Relaxed structures from a DFT study of gaseous Mg(OEt); name: ethoxomagnesium

They can include metastable forms and fragments. An ion may have rearranged or come apart. Learned potentials proposed many of the starting structures.

The neutral form of Mg(OEt) (2 C, 5 H, 1 Mg and 1 O atoms, doublet), relaxed in ωB97X-D3(BJ):
9
pbc="F F F"
Mg -0.062 -2.022 2.308
C -0.071 0.042 -1.028
C 0.088 0.503 0.416
O 0.037 -0.558 1.307
H -1.033 -0.463 -1.161
H 0.724 -0.662 -1.291
H -0.026 0.89 -1.719
H -0.703 1.232 0.65
H 1.046 1.037 0.519

The cation of Mg(OEt) (2 C, 5 H, 1 Mg and 1 O atoms, charge +1, singlet), relaxed in ωB97X-D3(BJ):
9
pbc="F F F"
Mg -0.118 -1.81 1.706
C -0.05 -0.199 -0.855
C 0.082 0.7 0.366
O 0.05 -0.064 1.565
H -1.008 -0.74 -0.824
H 0.787 -0.913 -0.89
H -0.032 0.353 -1.797
H -0.738 1.423 0.396
H 1.027 1.25 0.333

The anion of Mg(OEt) (2 C, 5 H, 1 Mg and 1 O atoms, charge -1, singlet), relaxed in ωB97X-D3(BJ):
9
pbc="F F F"
Mg -0.031 -2.057 2.408
C -0.083 0.054 -1.042
C 0.092 0.487 0.419
O 0.039 -0.568 1.286
H -1.047 -0.447 -1.168
H 0.703 -0.656 -1.316
H -0.038 0.913 -1.726
H -0.69 1.241 0.643
H 1.056 1.032 0.496
